Relaxed structures from a DFT study of one Ni atom on free-standing graphene with a divacancy rebuilt as three pentagons and three heptagons

They can include metastable forms and reference structures, such as a clean host or a free molecule. Learned potentials proposed many of the starting structures, and made any amorphous part.

A slab (C70Ni), relaxed in r2SCAN+rVV10:
71
Lattice="14.7285 0 0 -7.3642 12.7552 0 0 0 14" pbc="T T F"
C 0.023 0.042 6.186
C 1.494 0.014 6.184
C 3.752 0.702 6.183
C 6.21 0.71 6.181
C 8.701 0.714 6.177
C 11.246 0.727 6.175
C 2.433 1.213 6.184
C -0.737 1.302 6.182
C 4.963 1.408 6.182
C 7.443 1.416 6.179
C 9.948 1.423 6.175
C 12.475 1.502 6.177
C -0.168 2.715 6.181
C 2.364 2.658 6.183
C 4.905 2.809 6.182
C 7.388 2.835 6.177
C 9.846 2.849 6.174
C 12.252 2.901 6.176
C 1.118 3.378 6.182
C 3.617 3.433 6.182
C 6.138 3.529 6.179
C -1.271 3.602 6.177
C 8.606 3.555 6.174
C 11.033 3.597 6.173
C 1.162 4.85 6.181
C 3.627 4.865 6.181
C 6.123 4.942 6.178
C -1.264 5.004 6.177
C 8.584 4.983 6.173
C 11.015 5.026 6.173
C 2.398 5.575 6.181
C 4.864 5.602 6.18
C -2.493 5.734 6.175
C -0.022 5.654 6.179
C 7.352 5.676 6.174
C 9.786 5.741 6.172
C 2.417 7.015 6.18
C 4.869 7.022 6.181
C -0.015 7.081 6.178
C 7.344 7.102 6.175
C -2.498 7.156 6.175
C 9.768 7.18 6.172
C 3.644 7.729 6.181
C 6.1 7.742 6.179
C -1.241 7.817 6.177
C 1.216 7.775 6.179
C -3.734 7.894 6.174
C 8.533 7.907 6.172
C -1.227 9.232 6.177
C 1.238 9.206 6.177
C 3.653 9.155 6.181
C 6.092 9.152 6.165
C -3.744 9.328 6.175
C 8.503 9.372 6.172
C 0.021 9.927 6.177
C 2.476 9.913 6.177
C 4.878 9.854 6.166
C -2.459 9.953 6.177
C 7.212 10.048 6.17
C -4.996 10.104 6.175
C 0.076 11.347 6.178
C 2.579 11.345 6.175
C 5.093 11.271 6.17
C -2.404 11.355 6.179
C 6.629 11.484 6.199
C -4.939 11.556 6.18
C -3.616 12.063 6.181
C -1.157 12.053 6.18
C 1.332 12.05 6.177
C 3.863 12.051 6.173
Ni 6.082 10.535 7.835

A slab (C70Ni, net moment 1 μB), relaxed in r2SCAN+rVV10:
71
Lattice="14.7285 0 0 -7.3642 12.7552 0 0 0 14" pbc="T T F"
C 0.028 0.002 6.145
C 1.51 0.005 6.144
C 3.748 0.695 6.154
C 6.2 0.705 6.162
C 8.684 0.71 6.166
C 11.222 0.72 6.178
C 2.421 1.202 6.159
C 4.953 1.405 6.163
C 7.43 1.412 6.169
C 9.93 1.419 6.178
C 12.438 1.502 6.21
C 2.351 2.654 6.192
C 4.892 2.807 6.181
C 7.373 2.833 6.184
C 9.829 2.846 6.2
C 12.231 2.901 6.236
C 1.106 3.375 6.232
C 3.6 3.428 6.195
C 6.121 3.527 6.192
C 8.587 3.553 6.199
C 11.011 3.597 6.228
C 1.149 4.847 6.234
C 3.613 4.863 6.216
C 6.108 4.942 6.214
C -1.28 5.003 6.25
C 8.566 4.984 6.217
C 10.996 5.027 6.234
C -0.038 5.649 6.241
C 2.384 5.573 6.225
C 4.849 5.602 6.223
C -2.511 5.732 6.239
C 7.333 5.676 6.224
C 9.766 5.742 6.226
C 2.405 7.014 6.226
C 4.855 7.023 6.238
C -0.029 7.078 6.225
C 7.326 7.106 6.24
C -2.515 7.154 6.225
C 9.749 7.183 6.225
C 3.631 7.728 6.233
C -1.257 7.813 6.216
C 1.201 7.772 6.217
C 6.083 7.752 6.248
C -3.752 7.892 6.217
C 8.511 7.91 6.234
C -1.24 9.228 6.194
C 1.225 9.202 6.2
C 3.648 9.159 6.226
C -3.762 9.328 6.197
C 8.469 9.381 6.234
C -2.473 9.948 6.183
C 0.009 9.921 6.185
C 2.464 9.909 6.199
C 4.866 9.855 6.235
C -5.014 10.105 6.195
C -2.41 11.35 6.165
C 0.067 11.342 6.169
C 2.568 11.337 6.177
C 5.074 11.254 6.209
C -4.939 11.552 6.161
C -1.165 12.049 6.162
C 1.32 12.046 6.166
C 3.856 12.034 6.176
C -3.616 12.059 6.155
C 13.972 1.296 6.264
C -0.183 2.718 6.261
C -1.289 3.597 6.257
C 6.077 9.158 6.256
C 7.18 10.035 6.262
C 6.604 11.463 6.267
Ni 13.945 0 7.856

A slab (C70Ni, net moment 1 μB), relaxed in r2SCAN+rVV10:
71
Lattice="14.7285 0 0 -7.3642 12.7552 0 0 0 14" pbc="T T F"
C -0.017 0.03 6.144
C -0.755 1.315 6.144
C 6.215 0.697 6.239
C 8.706 0.701 6.218
C 11.253 0.715 6.195
C 4.968 1.397 6.25
C 7.449 1.404 6.225
C 9.954 1.411 6.198
C 12.469 1.504 6.162
C 2.365 2.65 6.232
C -0.174 2.703 6.159
C 4.907 2.797 6.24
C 7.391 2.822 6.215
C 9.847 2.837 6.183
C 12.247 2.902 6.156
C 1.118 3.368 6.193
C 3.619 3.423 6.233
C 6.14 3.518 6.224
C 8.607 3.544 6.193
C -1.276 3.599 6.155
C 11.03 3.593 6.165
C 1.164 4.837 6.196
C 3.63 4.856 6.224
C 6.126 4.931 6.216
C -1.264 4.997 6.164
C 8.583 4.973 6.184
C 11.013 5.021 6.162
C -0.019 5.645 6.182
C 2.401 5.565 6.216
C 4.868 5.595 6.224
C -2.493 5.727 6.162
C 7.352 5.666 6.198
C 9.785 5.734 6.168
C 2.423 7.005 6.223
C 4.873 7.013 6.232
C -2.496 7.146 6.168
C -0.01 7.069 6.193
C 7.345 7.093 6.197
C 9.768 7.171 6.165
C 3.651 7.721 6.237
C 6.104 7.743 6.224
C -1.238 7.807 6.185
C 1.222 7.766 6.215
C -3.732 7.881 6.165
C 8.53 7.897 6.175
C 3.668 9.149 6.248
C 6.098 9.147 6.233
C -1.221 9.219 6.2
C 1.245 9.194 6.225
C -3.741 9.314 6.177
C 8.49 9.361 6.175
C -2.454 9.94 6.199
C 0.029 9.915 6.217
C 2.486 9.903 6.24
C 7.204 10.026 6.208
C -4.991 10.083 6.176
C -2.395 11.339 6.227
C 0.085 11.334 6.226
C 2.59 11.331 6.234
C -4.922 11.527 6.209
C -3.608 12.048 6.236
C -1.149 12.041 6.234
C 1.342 12.039 6.226
C 3.885 12.029 6.233
C 3.755 0.688 6.256
C 2.441 1.205 6.261
C 4.888 9.847 6.254
C 5.096 11.24 6.261
C 6.621 11.456 6.266
C -5.869 12.752 6.264
Ni 7.75 12.083 7.856
